Relaxed structures: InP0.875Sb0.125/In0.4375Al0.5625As0.3125P0.1875Sb0.5 on InP(001)

Each layer is strained to the substrate's lattice, and an alloy is one quasirandom cell.

A superlattice of the two layers (Al12As9In36P26Sb13), relaxed in r2SCAN:
96
Lattice="8.3226 0 0 0 8.3226 0 0 0 36.6886" pbc="T T T"
In 0.202 4.063 0.648
In 3.982 4.156 0.66
In 4.12 0.02 0.777
In 0.053 0.115 0.805
P 6.238 0.035 2.237
Sb 6.254 4.159 2.197
P 2.095 0.022 2.33
P 2.088 4.151 2.337
In 2.111 2.082 3.821
In 2.073 6.252 3.8
In 6.256 6.367 3.843
In 6.208 1.986 3.869
P 0.007 2.066 5.264
P 0.012 6.265 5.32
P 4.156 6.265 5.31
P 4.149 2.067 5.358
In 0.009 0.036 6.778
In 8.317 4.132 6.751
In 4.168 4.176 6.808
In 4.151 8.314 6.835
P 2.052 0.028 8.269
P 6.268 0.028 8.277
P 2.055 4.132 8.27
P 6.269 4.131 8.275
In 6.372 6.239 9.7
In 1.963 6.256 9.684
In 2.07 2.06 9.804
In 6.247 2.079 9.823
P 4.147 2.027 11.301
P 0.007 2.059 11.317
P 0.014 6.27 11.306
Sb 4.159 6.262 11.318
In 0.082 4.169 12.751
In 8.309 0.001 12.86
In 4.041 4.007 12.856
In 4.177 0.118 12.998
P 2.044 0.016 14.384
P 2.041 4.137 14.38
P 6.276 0.026 14.458
Sb 6.246 4.145 14.476
In 2.093 6.237 15.846
In 2.026 2.077 15.875
In 6.264 1.948 16.119
In 6.206 6.382 16.083
P 4.06 1.974 17.441
P 0.071 6.233 17.414
P 0.074 2.068 17.493
P 4.061 6.335 17.504
Al 3.989 0.026 18.797
In 4.078 4.117 18.887
In 0.085 4.175 18.941
In 0.174 8.286 18.907
Sb 6.124 0.006 20.309
As 6.226 4.118 20.372
As 2.235 0.019 20.515
P 2.104 4.127 20.541
Al 2.188 6.187 21.779
Al 2.086 2.117 21.911
In 6.088 6.143 21.97
In 6.262 2.136 22.058
P 0.162 2.058 23.36
Sb 0.124 6.298 23.383
As 4.017 2.121 23.469
As 3.959 6.179 23.477
Al 0.084 0.185 24.803
Al 4.082 8.314 24.752
Al 3.981 4.147 24.909
In 0.176 4.038 24.999
Sb 6.23 8.303 26.287
Sb 6.121 4.187 26.433
Sb 2.106 0.037 26.474
P 2.237 4.108 26.521
Al 2.131 6.077 27.849
Al 2.21 2.225 27.976
Al 6.222 6.284 27.99
In 6.085 2.034 28.159
Sb 0.065 6.15 29.458
Sb 0.133 2.155 29.565
Sb 4.109 6.308 29.58
As 3.961 2.055 29.669
Al 3.974 0.122 31.142
In 0.211 8.282 31.194
In 4.082 4.098 31.306
In 0.091 4.186 31.432
Sb 6.156 0.05 32.599
As 6.214 4.109 32.817
As 2.222 0.037 32.862
P 2.129 4.145 32.998
Al 2.194 6.242 34.183
Al 2.079 2.095 34.322
In 6.068 6.212 34.308
In 6.314 2.097 34.463
Sb 0.097 6.299 35.741
P 0.185 2.045 35.795
As 4.044 2.057 35.807
As 3.979 6.277 35.84
